Relaxed structures: amorphous SiO2/HfO2 with an oxide layer of 50% Ba and 50% Be

Each slab has the added oxide between SiO2 below and HfO2 above. Learned potentials melted, quenched and relaxed it. DFT then relaxed only its middle, for up to 12 steps.

A slab (Ba4Be4Hf24O104Si24), relaxed in r2SCAN:
160
Lattice="10.5 0 0 0 10.5 0 0 0 29" pbc="T T F"
O 0.076 7.246 5.34
O 2.615 6.814 5.516
O 3.907 4.44 5.921
O 7.717 6.801 5.87
O 5.443 2.107 6.007
O 1.752 9.341 5.982
O 6.523 4.466 6.058
Si 1.427 7.761 6.092
O 3.986 0.092 6.167
O 5.176 6.732 6.159
Si 3.738 6.014 6.349
Si 9.23 7.217 6.27
O 6.92 10.473 6.353
Si 5.208 3.607 6.484
O 9.103 8.836 6.455
Si 6.545 5.991 6.626
Si 5.449 0.635 6.686
Si 2.524 10.424 6.914
O 1.488 1.186 7.14
Si 8.323 10.082 7.123
O 9.348 0.839 7.325
O 9.539 5.99 7.314
O 10.342 3.313 7.354
O 1.266 7.563 7.709
Si 0.108 1.765 7.834
O 3.376 6.123 7.934
O 5.057 3.62 8.1
Si 10.142 4.735 8.134
O 5.37 0.556 8.306
O 6.45 5.825 8.276
O 2.964 9.984 8.433
O 7.96 9.428 8.55
O 1.083 5.178 8.745
Si 2.001 6.512 8.705
Si 5.653 4.68 9.164
Si 4.172 0.146 9.312
O 9.114 4.451 9.294
O 0.207 1.809 9.459
O 6.697 3.872 10.085
Si 8.361 9.16 10.106
O 2.324 7.009 10.178
O 9.208 7.729 10.223
O 3.737 1.419 10.3
O 4.549 9.518 10.326
O 4.679 5.249 10.358
Si 8.211 4.105 10.546
O 9.28 10.472 10.589
Si 9.778 1.493 10.742
O 8.624 2.605 11.011
O 7.231 9.125 11.196
O 8.322 5.409 11.515
O 0.293 6.019 11.587
Si 1.83 6.448 11.613
Si 9.307 6.755 11.561
Si 3.887 1.6 11.895
Si 4.34 4.708 11.872
Ba 5.185 7.974 11.892
O 4.333 3.138 12.125
O 2.811 5.238 12.1
O 10.487 1.611 12.189
O 2.098 7.699 12.554
O 2.481 1.518 12.743
O 4.947 0.756 12.813
O 9.077 7.607 12.873
O 5.427 5.252 12.97
O 0.836 9.88 13.034
Si 1.027 0.979 13.235
Ba 8.252 10.183 13.321
Si 1.903 8.84 13.651
O 3.335 9.556 13.807
Si 4.691 10.386 14.223
O 3.957 6.722 14.273
O 5.938 9.378 14.362
Si 5.337 5.875 14.531
O 0.742 1.322 14.77
O 6.466 6.942 14.912
Ba 3.009 3.019 15.113
O 1.434 8.199 15.05
Ba 9.296 6.921 15.235
O 4.535 0.773 15.537
O 4.979 4.819 15.698
Be 5.959 8.327 15.69
O 9.336 9.739 15.694
Hf 2.887 7.058 15.831
Be 10.273 0.633 15.947
O 1.8 5.359 15.875
O 8.838 4.416 16.006
O 9.018 1.626 16.349
Be 9.521 3.067 16.263
O 4.347 8.489 16.382
O 6.771 8.874 17.004
O 0.235 3.297 17.265
Hf 8.399 10.312 17.375
O 6.627 0.875 17.511
Hf 4.921 10.233 17.488
O 0.243 0.384 17.59
O 3.304 3.604 17.557
O 6.722 3.665 17.649
O 6.803 6.179 17.608
O 10.287 6.109 17.684
O 3.34 6.251 17.676
O 3.075 0.508 17.789
Hf 1.525 4.796 17.863
Hf 5.061 4.79 17.895
Hf 8.398 4.854 17.88
Be 1.602 10.348 18.3
O 8.747 8.64 18.645
O 1.63 8.672 18.629
Hf 10.384 2.043 18.944
Hf 6.846 7.616 18.926
O 5.015 8.723 19.005
Hf 3.271 2.163 19.1
Hf 6.783 2.206 19.056
Hf 10.368 7.492 19.105
O 8.712 3.345 19.151
Hf 3.356 7.584 19.165
O 8.561 0.842 19.368
O 1.533 3.337 19.36
O 4.997 3.375 19.371
O 5.045 0.875 19.474
O 1.587 6.186 19.54
O 5.067 6.183 19.515
O 8.538 6.26 19.548
O 1.532 0.806 19.62
O 3.306 2.047 21.182
O 6.812 2.042 21.18
O 10.315 2.047 21.183
O 3.302 7.295 21.165
O 6.812 7.289 21.162
O 10.319 7.294 21.164
O 3.314 4.766 21.376
O 6.813 4.76 21.366
O 10.314 4.765 21.375
O 3.312 10.019 21.366
O 6.814 10.015 21.359
O 10.316 10.019 21.366
Hf 5.064 5.877 21.649
Hf 8.564 5.876 21.649
Hf 1.564 0.638 21.663
Hf 5.064 0.632 21.658
Hf 8.565 0.632 21.659
Hf 1.563 5.882 21.654
Hf 6.814 8.541 22.745
Hf 3.313 3.296 22.769
Hf 6.813 3.293 22.766
Hf 10.313 3.295 22.77
Hf 3.312 8.544 22.751
Hf 10.316 8.542 22.75
O 1.563 2 23.145
O 5.064 1.997 23.136
O 8.563 1.995 23.138
O 1.562 7.25 23.129
O 5.062 7.248 23.116
O 8.565 7.245 23.117
O 1.563 4.444 23.189
O 5.067 4.442 23.188
O 8.56 4.44 23.187
O 1.564 9.692 23.182
O 5.066 9.688 23.177
O 8.562 9.685 23.175

A slab (Ba4Be4Hf24O104Si24), relaxed in r2SCAN:
160
Lattice="10.5 0 0 0 10.5 0 0 0 29" pbc="T T F"
O 3.287 2.171 5.439
O 3.533 9.895 5.383
O 1.272 0.677 5.472
O 3.229 7.18 5.732
O 9.991 2.781 5.826
O 2.45 4.68 5.949
Si 2.821 0.724 5.986
O 5.011 3.895 6.126
O 9.232 0.253 6.175
Si 0.002 1.269 6.233
O 7.404 2.807 6.282
Si 3.462 3.5 6.346
Si 3.416 8.642 6.413
Si 2.376 6.126 6.644
Si 8.826 3.444 6.753
O 0.836 6.633 6.806
O 8.62 5.064 6.852
Si 6.089 3.212 7.13
O 1.993 8.897 7.209
O 4.726 8.61 7.346
O 7.237 9.408 7.3
O 6.768 6.92 7.546
Si 8.752 9.887 7.474
O 3.221 0.674 7.592
O 9.786 8.64 7.647
Si 0.744 7.982 7.736
O 0.48 1.343 7.792
O 3.233 3.182 7.945
O 5.498 1.942 7.952
Si 7.53 5.58 7.968
Si 6.188 8.374 7.964
O 6.457 4.384 8.181
O 3.021 6.167 8.158
O 9.069 2.975 8.295
Si 3.953 1.817 8.494
O 8.807 0.345 8.794
Si 9.789 1.639 8.853
O 1.114 7.465 9.279
O 7.969 5.798 9.528
Si 2.674 6.994 9.518
O 6.081 8.536 9.579
O 3.494 8.369 9.787
O 3.929 1.712 10.079
O 10.379 1.724 10.346
Si 4.854 8.701 10.623
O 3.018 6.019 10.781
O 9.979 9.571 10.941
O 7.661 3.656 10.974
Si 7.29 5.258 10.982
O 5.582 5.269 11.073
O 4.889 10.142 11.327
Si 9.76 0.525 11.418
O 8.208 1.018 11.477
Si 4.604 1.246 11.521
Si 4.369 6.062 11.78
Ba 1.524 3.095 11.917
Ba 10.036 7.342 11.925
O 4.819 7.641 11.864
O 5.93 2.023 11.975
Si 7.521 2.394 11.974
O 7.878 6.138 12.126
O 3.444 1.504 12.559
O 0.087 0.945 12.764
O 0.546 5.055 12.956
O 3.751 5.601 13.213
O 8.333 2.752 13.321
O 1.139 9.128 13.659
Si 0.707 0.15 14.105
Be 3.354 1.733 14.174
Ba 3.884 9.286 14.163
O 1.93 1.106 14.549
Si 0.253 5.385 14.495
O 3.625 3.353 14.566
Si 3.326 4.925 14.664
O 10.49 6.964 14.729
O 4.627 1.141 14.906
Si 8.366 3.25 14.874
Be 0.944 8.184 14.925
O 9.507 4.445 15.041
O 6.803 3.607 15.134
O 1.772 5.107 15.24
O 10.063 10.403 15.215
O 5.422 8.038 15.43
O 8.715 2.057 15.927
O 4.155 5.545 15.908
Hf 5.262 2.626 15.976
O 2 8.439 16.015
Ba 7.635 8.789 16.333
Be 9.816 0.881 16.402
Be 5.113 6.904 16.36
O 6.016 1.116 17.213
O 0.618 1.15 17.372
O 6.337 6.592 17.399
O 3.894 3.3 17.475
O 8.828 0.278 17.675
O 6.482 3.72 17.692
Hf 2.849 5.378 17.701
O 9.023 6.973 17.712
O 3.992 7.226 17.673
O 3.409 0.144 17.819
Hf 2.587 8.724 17.846
O 8.983 3.716 17.895
Hf 7.759 1.995 17.987
Hf 2.328 1.926 18.133
O 1.481 3.917 18.155
Hf 7.794 5.397 18.156
O 1.518 6.714 18.338
O 6.253 9.058 18.836
O 0.953 9.13 18.881
Hf 5.124 0.204 19.087
Hf 10.234 0.214 19.182
Hf 5.373 7.299 19.196
Hf 10.245 7.368 19.193
Hf 10.374 3.547 19.306
Hf 5.216 3.596 19.278
O 3.839 5.266 19.469
O 6.377 1.864 19.558
O 1.106 1.831 19.707
O 9.046 1.943 19.695
O 3.815 1.982 19.679
O 9.387 5.429 19.725
O 6.493 5.458 19.676
O 3.858 8.862 19.686
O 9.135 8.976 19.767
O 5.016 0.181 21.344
O 5.017 3.679 21.345
O 5.018 7.18 21.341
O 10.268 0.172 21.358
O 10.27 3.673 21.361
O 10.269 7.175 21.361
O 2.489 0.175 21.54
O 2.492 3.679 21.543
O 7.743 3.681 21.549
O 2.489 7.178 21.538
O 7.745 7.183 21.55
O 7.742 0.185 21.551
Hf 3.609 1.928 21.826
Hf 8.86 1.931 21.845
Hf 3.608 5.43 21.825
Hf 8.86 5.431 21.845
Hf 3.608 8.928 21.823
Hf 8.86 8.934 21.844
Hf 1.027 0.174 22.938
Hf 6.268 0.183 22.933
Hf 1.029 3.675 22.94
Hf 6.27 3.682 22.932
Hf 1.028 7.176 22.94
Hf 6.27 7.183 22.93
O 4.979 1.935 23.301
O 10.237 1.925 23.314
O 4.977 5.435 23.299
O 10.232 5.424 23.318
O 4.977 8.933 23.297
O 10.233 8.932 23.317
O 2.179 1.925 23.357
O 7.42 1.935 23.367
O 2.175 5.429 23.357
O 7.417 5.433 23.362
O 2.176 8.923 23.358
O 7.417 8.934 23.363

A slab (Ba4Be4Hf24O104Si24), relaxed in r2SCAN:
160
Lattice="10.5 0 0 0 10.5 0 0 0 29" pbc="T T F"
O 6.418 1.572 5.457
O 6.151 4.342 5.483
O 4.098 6.416 5.459
O 1.29 6.825 5.503
O 8.534 3.008 5.63
O 9.166 7.465 5.603
O 7.341 9.453 5.764
O 0.769 2.7 6.029
Si 6.956 3.012 6.027
O 6.619 6.899 6.035
O 4.811 10.078 6.023
O 10.021 4.987 6.092
Si 5.498 5.743 6.091
Si 6.309 0.128 6.217
Si 10.364 6.546 6.233
Si 2.75 7.057 6.198
Si 7.791 7.989 6.317
Si 9.867 3.431 6.438
O 2.774 8.665 6.428
O 2.642 0.963 6.487
Si 3.431 10.082 6.851
Si 2.055 2.389 6.986
O 3.116 3.634 7.006
O 5.06 5.32 7.597
O 2.64 6.227 7.591
O 6.863 2.955 7.66
O 6.517 0.387 7.802
O 10.346 6.828 7.844
O 8.091 8.083 7.925
O 9.66 3.035 8.013
Si 3.524 4.917 7.95
O 1.585 2.335 8.544
O 3.594 10.123 8.458
Si 6.589 1.735 8.687
Si 9.029 7.041 8.764
O 8.13 5.674 8.938
Si 0.222 2.883 9.214
O 5.096 2.208 9.29
O 3.629 4.465 9.517
O 7.589 1.578 9.892
O 0.373 4.365 9.922
Si 4.847 3.544 10.141
O 9.474 7.675 10.144
O 6.194 4.415 10.296
Si 7.445 5.379 10.396
O 10.421 1.897 10.524
Ba 2.873 9.291 10.506
O 6.936 6.78 11.063
O 8.633 4.734 11.363
Si 10.268 4.763 11.373
O 2.274 1.757 11.514
Si 10.105 7.747 11.644
Ba 8.36 0.327 11.738
O 4.457 3.151 11.68
O 0.634 8.914 11.724
Si 0.759 2.101 11.936
O 4.457 0.422 11.977
O 0.192 6.216 11.952
Si 3.716 1.857 12.293
O 0.355 3.626 12.415
O 6.362 9.01 12.362
Si 7.154 7.549 12.496
O 8.76 7.977 12.577
O 0.312 1.072 13.086
Si 5.366 10.11 13.152
O 6.264 0.823 13.698
O 6.83 6.604 13.715
O 3.392 2.078 13.834
O 4.357 9.253 13.997
O 8.735 0.955 14.534
Si 10.308 0.689 14.626
Ba 8.938 5.332 14.735
O 7.181 3.552 14.864
Ba 5.092 5.175 14.976
O 0.127 9.659 15.008
Be 3.383 9.357 15.15
O 2.337 8.271 15.292
Hf 7.044 1.721 15.402
O 0.526 1.668 15.717
O 2.404 4.058 15.747
Hf 2.968 2.171 15.766
O 10.496 7.089 15.856
Si 0.877 8.478 15.869
O 3.388 0.15 16.057
O 4.972 2.63 16.207
O 6.28 10.308 16.208
O 5.835 7.603 16.408
Be 2.054 5.023 16.822
Si 6.701 8.894 16.834
Be 10.043 1.896 16.971
O 8.455 1.916 17.115
O 8.215 8.573 17.359
O 8.628 5.619 17.542
O 0.801 8.7 17.514
O 3.242 5.717 17.594
Hf 4.482 0.111 17.814
O 0.784 5.052 17.819
O 5.798 5.151 17.797
O 3.225 1.971 17.9
Hf 10.184 6.859 17.911
O 3.575 8.735 17.886
O 0.279 2.245 18.227
Hf 4.832 7.039 18.171
Hf 5.037 3.308 18.268
O 6.004 9.205 18.387
O 5.991 1.443 18.459
Be 0.042 3.641 18.912
Hf 7.903 1.933 19.127
Hf 7.534 5.323 19.171
Hf 2.117 8.856 19.299
Hf 2.266 5.359 19.429
Hf 7.719 8.73 19.401
Hf 1.899 1.732 19.459
O 6.633 3.532 19.5
O 6.439 7.018 19.467
O 1.098 7.059 19.457
O 9.094 3.693 19.63
O 1.044 10.485 19.604
O 3.625 0.131 19.698
O 8.526 0.092 19.71
O 8.998 7.16 19.685
O 3.81 3.82 19.75
O 3.665 7.035 19.847
O 1.227 3.675 19.926
O 2.56 1.874 21.436
O 7.81 1.874 21.439
O 2.56 5.376 21.436
O 7.81 5.375 21.438
O 2.561 8.874 21.436
O 7.81 8.872 21.438
O 5.089 1.873 21.634
O 10.337 1.871 21.638
O 5.089 5.372 21.633
O 10.338 5.37 21.636
O 5.088 8.873 21.632
O 10.338 8.871 21.635
Hf 3.977 0.124 21.92
Hf 9.227 0.119 21.923
Hf 3.977 3.624 21.919
Hf 9.226 3.62 21.924
Hf 3.976 7.123 21.918
Hf 9.226 7.12 21.923
Hf 1.313 1.87 23.023
Hf 6.562 1.872 23.023
Hf 1.314 5.37 23.023
Hf 6.563 5.372 23.023
Hf 1.315 8.869 23.022
Hf 6.562 8.872 23.022
O 0.168 0.119 23.448
O 2.61 0.122 23.392
O 5.417 0.123 23.445
O 7.859 0.121 23.396
O 2.609 3.622 23.391
O 5.417 3.624 23.447
O 7.858 3.624 23.397
O 0.17 7.12 23.448
O 2.61 7.123 23.394
O 5.418 7.123 23.445
O 7.859 7.123 23.398
O 0.168 3.621 23.451

A slab (Ba4Be4Hf24O104Si24), relaxed in r2SCAN:
160
Lattice="10.5 0 0 0 10.5 0 0 0 29" pbc="T T F"
O 2.559 4.74 5.496
O 4.433 6.752 5.51
O 5.259 4.156 5.566
O 10.474 4.151 5.833
Si 4.066 5.213 5.944
O 2.59 8.597 5.943
O 5.133 9.379 6.006
O 5.955 1.586 6.051
O 7.864 3.404 6.244
O 10.284 9.016 6.221
Si 4.122 8.143 6.349
Si 6.244 3.152 6.43
Si 1.242 4.993 6.448
O 0.971 6.608 6.479
O 7.634 10.082 6.507
Si 6.064 0.06 6.664
Si 1.165 8.214 6.65
Si 9.262 3.897 6.908
Si 8.955 9.348 7.146
O 3.843 5.244 7.543
O 9.126 5.378 7.55
O 8.441 7.936 7.72
O 4.256 7.725 7.947
O 5.896 3.523 7.976
O 1.379 4.453 7.999
O 9.848 2.943 8.122
O 5.434 0.229 8.164
O 1.408 8.662 8.183
O 6.817 6.023 8.324
Si 8.358 6.497 8.4
O 9.446 10.3 8.36
Si 3.867 6.323 8.737
Si 6.134 4.733 9.037
Si 0.545 3.571 9.097
O 7.369 0.789 9.638
O 2.541 6.684 9.581
Si 5.822 0.414 9.712
Si 1.917 8.213 9.662
Si 8.869 0.318 9.79
O 4.846 5.458 9.764
O 8.795 6.552 9.931
O 1.364 2.486 10.026
O 7.366 4.322 10.078
O 10.205 4.431 10.201
O 3.022 9.2 10.279
O 5.059 1.617 10.486
O 9.607 1.562 10.492
Si 8.764 5.055 10.577
O 5.548 9.556 10.573
O 0.7 8.147 10.707
O 8.976 9.566 10.82
Si 0.519 1.698 11.289
Si 4.164 9.295 11.451
Si 10.35 9.202 11.602
O 0.762 0.091 11.727
Si 4.888 1.511 12.132
O 8.701 5.397 12.137
O 3.875 0.2 12.307
O 4.327 8.078 12.444
O 7.98 2.929 12.521
O 0.652 2.612 12.582
O 6.31 0.88 12.741
O 4.46 2.861 12.805
Ba 2.825 4.702 12.861
O 9.887 8.408 12.914
Ba 6.839 7.477 13.046
Si 8.273 4.327 13.291
Si 7.517 1.706 13.476
O 8.673 0.684 13.899
O 7.006 5.003 13.971
Be 0.252 3.024 14.085
O 9.508 4.091 14.267
Si 9.854 8.281 14.591
Be 9.961 0.562 14.765
O 6.853 2.333 14.824
O 1.357 4 14.821
O 4.476 5.391 14.863
O 0.13 6.895 14.939
Ba 2.631 10.079 14.873
O 0.09 9.663 15.018
O 8.326 8.204 15.094
O 0.27 1.806 15.233
O 3.084 1.968 15.511
Hf 5.887 3.991 15.462
Be 1.751 2.714 15.649
O 5.927 7.526 15.654
Ba 6.696 10.263 15.727
Hf 10.427 5.136 15.903
Si 4.567 6.685 15.855
O 3.221 7.596 15.878
O 6.815 5.053 16.798
O 9.408 3.606 16.963
O 4.609 0.287 17.14
O 5.007 3.192 17.08
O 8.728 0.566 17.195
O 9.143 6.127 17.24
O 1.545 0.461 17.34
O 1.58 2.96 17.294
O 1.399 5.497 17.275
O 4.563 6.143 17.421
Hf 7.281 7.047 17.402
Hf 10.323 1.813 17.539
Hf 3.428 1.929 17.509
Hf 2.618 7.054 17.82
O 6.501 8.89 18.003
O 0.87 8.08 18.2
Be 10.018 7.132 18.377
O 8.792 8.134 18.477
Hf 5.335 4.478 18.725
Hf 8.685 4.456 18.766
O 3.36 8.679 18.767
Hf 1.6 9.835 18.933
Hf 4.995 9.921 18.884
Hf 8.347 10.012 18.87
O 3.447 3.435 19.004
Hf 1.59 4.305 18.972
O 6.972 3.48 19.056
O 10.294 3.157 19.205
O 6.841 6.087 19.175
O 10.255 0.403 19.295
O 6.683 0.532 19.408
O 3.264 0.691 19.358
O 2.966 5.922 19.404
O 10.26 5.882 19.401
O 1.507 4.716 21.014
O 5.008 4.717 21.014
O 8.509 4.716 21.012
O 1.508 9.965 21.015
O 5.007 9.966 21.015
O 8.51 9.966 21.016
O 1.508 1.991 21.207
O 5.008 1.992 21.209
O 8.505 1.992 21.207
O 1.507 7.243 21.206
O 5.008 7.243 21.209
O 8.507 7.242 21.207
Hf 3.257 0.876 21.498
Hf 6.757 0.877 21.498
Hf 10.256 0.877 21.497
Hf 3.257 6.128 21.496
Hf 6.757 6.128 21.496
Hf 10.257 6.127 21.496
Hf 1.508 3.462 22.596
Hf 5.008 3.463 22.597
Hf 8.507 3.463 22.597
Hf 1.508 8.712 22.598
Hf 5.008 8.713 22.599
Hf 8.509 8.712 22.599
O 3.258 2.316 23.023
O 6.757 2.315 23.025
O 10.257 2.316 23.02
O 3.256 4.757 22.97
O 6.759 4.756 22.97
O 10.256 4.757 22.97
O 3.257 7.565 23.022
O 6.758 7.564 23.024
O 10.258 7.565 23.021
O 3.257 10.007 22.973
O 6.757 10.005 22.972
O 10.258 10.007 22.972

A slab (Ba4Be4Hf24O104Si24), relaxed in r2SCAN:
160
Lattice="10.5 0 0 0 10.5 0 0 0 29" pbc="T T F"
O 8.712 0.802 5.426
O 0.924 1.578 5.54
O 3.571 0.845 5.593
O 3.072 6.178 5.581
O 9.361 3.34 5.668
O 2.744 3.464 5.681
O 6.132 10.405 5.824
O 8.337 8.736 5.867
Si 9.87 1.815 6.005
O 0.664 5.128 5.989
Si 2.43 1.911 6.109
O 8.807 6.131 6.077
O 4.128 8.732 6.051
Si 2.249 4.91 6.23
Si 7.721 10.218 6.169
Si 9.651 4.77 6.411
Si 4.583 10.281 6.351
Si 3.612 7.319 6.638
Si 8.448 7.494 6.907
O 4.711 6.505 7.516
O 9.931 1.533 7.609
O 7.008 7.413 7.601
O 2.352 7.602 7.647
O 2.51 1.845 7.737
O 7.852 10.403 7.782
O 2.392 4.998 7.855
O 4.439 0.126 7.953
O 9.295 4.494 7.984
O 9.434 7.773 8.185
O 7.606 2.42 8.278
O 6.715 4.896 8.366
Si 6.062 6.389 8.376
Si 8.604 1.15 8.463
Si 7.96 3.932 8.736
Si 2.115 6.365 8.686
Si 3.667 1.329 8.755
O 4.771 2.489 9.131
O 0.728 6.583 9.442
Si 9.816 7.305 9.664
O 3.118 6.492 9.94
O 5.936 6.806 9.943
O 9.054 0.705 9.956
O 2.927 0.845 10.116
O 2.998 3.838 10.285
O 8.242 3.791 10.317
Si 4.531 3.317 10.537
O 9.033 6.17 10.498
O 9.634 8.62 10.546
O 0.297 4.055 10.687
O 5.472 4.511 11.048
Si 9.347 4.689 11.071
Si 9.5 10.126 11.081
Si 1.766 3.94 11.329
Si 5.745 6.113 11.432
Si 2.825 6.672 11.526
O 0.517 10.39 11.622
Si 3.013 1.383 11.666
O 4.448 2.165 11.722
O 2.099 8.107 11.779
O 1.908 2.507 12.109
O 2.018 5.361 12.11
O 4.333 6.719 12.098
O 8.42 10.127 12.296
O 6.792 6.518 12.542
Si 1.591 9.498 12.453
O 2.893 0.028 12.57
O 9.198 4.659 12.679
O 8.33 2.165 12.956
Ba 5.383 8.957 13.468
Si 8.186 0.655 13.581
Si 9.127 3.37 13.696
O 0.988 9.102 13.88
O 0.083 2.869 14.137
O 6.777 0.445 14.27
O 9.428 0.429 14.62
O 2.417 6.515 14.632
Ba 8.235 6.672 14.874
O 8.283 3.852 15.008
Be 0.119 9.93 15.007
O 3.89 2.119 15.105
Be 10.46 1.677 15.21
O 3.533 9.338 15.319
Ba 2.111 4.181 15.501
Hf 2.006 8.048 15.536
O 1.099 0.584 15.557
O 6.105 8.117 15.775
Hf 3.023 0.744 16.043
Ba 6.178 2.476 16.091
O 10.498 8.62 16.068
O 10.191 5.266 16.177
Be 9.314 3.853 16.277
O 10.142 2.493 16.566
Hf 4.975 8.574 17.248
O 3.017 7.629 17.3
O 2.312 1.922 17.589
O 4.121 10.477 17.631
O 8.528 4.087 17.663
O 9.018 0.105 17.816
O 4.273 4.126 17.782
O 8.595 7.161 17.788
Hf 9.984 8.799 18.041
Hf 10.082 5.544 18.135
Hf 0.129 1.505 18.251
O 5.294 6.918 18.377
O 1.038 10.107 18.426
O 1.242 4.533 18.475
Be 4.947 5.304 18.642
O 6.712 1.876 18.716
O 0.713 7.253 18.726
O 6.506 9.101 18.701
Hf 2.839 3.477 19.113
Hf 2.675 7.155 19.233
Hf 7.641 0.185 19.283
Hf 2.81 0.369 19.27
Hf 7.639 3.562 19.338
Hf 7.239 7.083 19.29
O 6.389 5.118 19.357
O 9.102 1.924 19.729
O 1.366 1.906 19.756
O 3.981 1.894 19.834
O 3.647 5.441 19.769
O 8.915 5.423 19.823
O 3.496 8.896 19.759
O 8.882 8.893 19.806
O 2.547 0.159 21.424
O 7.799 0.153 21.423
O 2.547 3.646 21.415
O 7.802 3.664 21.415
O 2.553 7.136 21.421
O 7.805 7.164 21.413
O 5.071 0.156 21.618
O 10.325 0.155 21.629
O 5.076 3.655 21.602
O 10.324 3.657 21.616
O 5.078 7.152 21.604
O 10.332 7.158 21.613
Hf 3.955 1.907 21.905
Hf 9.213 1.907 21.907
Hf 3.957 5.402 21.899
Hf 9.212 5.41 21.9
Hf 3.964 8.901 21.902
Hf 9.212 8.905 21.912
Hf 1.297 0.153 23.012
Hf 6.544 0.157 23.003
Hf 1.296 3.654 23.004
Hf 6.541 3.66 22.995
Hf 1.296 7.149 23.006
Hf 6.546 7.155 22.995
O 0.145 1.908 23.437
O 2.586 1.906 23.381
O 5.394 1.912 23.428
O 7.832 1.914 23.369
O 0.143 5.408 23.433
O 2.586 5.393 23.375
O 5.391 5.406 23.424
O 7.833 5.414 23.366
O 0.147 8.9 23.442
O 2.588 8.897 23.369
O 5.397 8.903 23.427
O 7.836 8.906 23.378

A slab (Ba4Be4Hf24O104Si24), relaxed in r2SCAN:
160
Lattice="10.5 0 0 0 10.5 0 0 0 29" pbc="T T F"
O 4.519 5.859 5.379
O 6.736 7.377 5.518
O 4.384 8.617 5.481
O 4.951 3.143 5.714
O 5.227 0.574 5.916
O 8.844 5.83 5.856
Si 5.155 7.275 5.902
O 8.979 3.137 6.055
O 2.621 10.382 6.168
O 0.638 4.596 6.313
Si 4.517 4.554 6.37
Si 4.161 9.939 6.387
Si 8.043 7.101 6.453
O 9.036 8.365 6.515
O 8.569 0.456 6.561
O 1.422 2.11 6.623
Si 9.541 4.578 6.572
Si 5.426 1.963 6.731
Si 8.461 1.982 7.077
O 3.075 4.313 7.063
Si 1.598 0.597 7.204
Si 1.624 3.633 7.177
O 6.899 2.22 7.296
Si 9.264 9.726 7.351
O 0.322 10.137 7.396
O 5.689 4.797 7.477
O 5.017 7.252 7.528
O 7.51 6.721 7.95
O 4.37 9.854 8.027
O 4.508 1.939 8.085
O 9.303 4.631 8.205
Si 6.006 6.187 8.249
O 9.339 2.092 8.458
O 2.257 0.732 8.682
O 1.1 3.578 8.73
O 8.564 9.489 8.819
Si 3.866 0.668 8.868
Si 10.008 3.449 9.09
O 5.558 6.037 9.785
Si 9.208 9.031 10.234
O 0.309 9.213 10.17
O 4.324 0.82 10.447
O 9.012 7.442 10.501
O 9.795 3.43 10.641
O 2.575 9.738 11.077
Si 5.244 5.686 11.326
O 7.837 5.286 11.375
Si 1.246 8.917 11.432
O 8.682 9.944 11.443
O 1.65 7.363 11.517
Si 3.24 0.563 11.676
Be 9.341 2.515 11.691
O 3.66 5.762 11.748
O 5.665 4.195 11.822
Si 8.817 6.46 11.767
O 2.301 1.889 11.894
Be 7.202 4.023 11.869
O 5.8 6.959 12.191
O 10.246 1.405 12.328
O 7.973 2.724 12.413
O 10.144 5.77 12.393
Ba 6.245 9.983 12.381
Si 2.677 6.733 12.595
Be 9.512 10.49 12.693
O 8.198 7.5 12.928
O 0.66 9.445 12.882
Si 1.101 1.94 13.032
O 3.834 0.227 13.119
O 0.855 3.498 13.391
Si 6.745 7.027 13.513
O 3.268 7.978 13.471
Si 0.456 5.075 13.586
O 1.905 5.779 13.66
O 8.436 0.406 13.825
Ba 4.168 3.235 13.798
Si 7.734 1.882 13.882
O 6.163 1.691 14.004
O 7.086 5.595 14.136
O 1.583 1.126 14.338
O 6.062 8.181 14.426
Hf 2.16 9.632 14.508
Be 4.398 7.741 14.699
O 4.546 6.159 14.924
O 8.418 2.843 15.004
O 10.128 5.176 14.96
Hf 8.214 4.726 15.464
O 3.703 8.791 15.772
O 0.915 9.161 15.899
Si 4.888 5.366 16.269
O 3.794 4.146 16.36
O 6.297 4.497 16.381
Ba 7.315 9.328 16.63
Ba 0.427 3.481 17.164
O 8.589 4.97 17.376
O 5.02 6.567 17.433
O 2.28 1.732 17.618
O 9.18 7.687 17.587
O 1.931 7.055 17.663
O 5.652 1.915 17.789
O 8.698 2.261 17.81
Hf 3.681 8.283 17.767
Hf 0.464 8.559 17.789
Hf 3.824 2.996 18.078
Hf 7.118 3.502 18.227
O 5.081 9.562 18.298
O 2.305 9.456 18.629
O 10.445 10.364 18.559
O 2.548 4.294 18.836
O 5.216 4.247 18.89
O 7.517 10.281 18.98
Hf 8.97 6.281 19.128
O 0.05 5.058 19.171
Hf 5.734 0.637 19.344
Hf 1.833 0.796 19.29
Hf 9.004 1.062 19.337
Hf 1.788 5.987 19.388
Hf 5.666 6.117 19.445
O 7.438 4.944 19.572
O 3.801 7.156 19.72
O 3.766 1.691 19.781
O 7.194 7.401 19.766
O 0.239 7.532 19.767
O 0.308 2.049 19.853
O 7.194 2.179 19.898
O 2.008 0.911 21.483
O 5.5 0.909 21.485
O 8.995 0.909 21.485
O 2.004 6.167 21.459
O 5.498 6.163 21.463
O 8.996 6.164 21.459
O 2.004 3.438 21.669
O 5.5 3.436 21.679
O 9.001 3.435 21.674
O 2.007 8.694 21.657
O 5.509 8.692 21.66
O 9.004 8.693 21.658
Hf 0.255 7.578 21.937
Hf 3.756 7.575 21.939
Hf 7.255 7.574 21.941
Hf 0.253 2.323 21.966
Hf 3.752 2.32 21.971
Hf 7.249 2.322 21.972
Hf 2.004 4.916 23.047
Hf 9.002 4.916 23.05
Hf 5.5 4.916 23.055
Hf 2.007 10.154 23.061
Hf 5.507 10.154 23.064
Hf 9.005 10.153 23.063
O 0.254 0.949 23.436
O 3.754 0.948 23.445
O 7.249 0.95 23.446
O 0.251 6.208 23.409
O 3.749 6.207 23.416
O 7.249 6.208 23.417
O 0.254 3.768 23.484
O 3.749 3.765 23.491
O 7.252 3.768 23.489
O 0.256 9.005 23.475
O 3.758 9.004 23.475
O 7.259 9.005 23.48
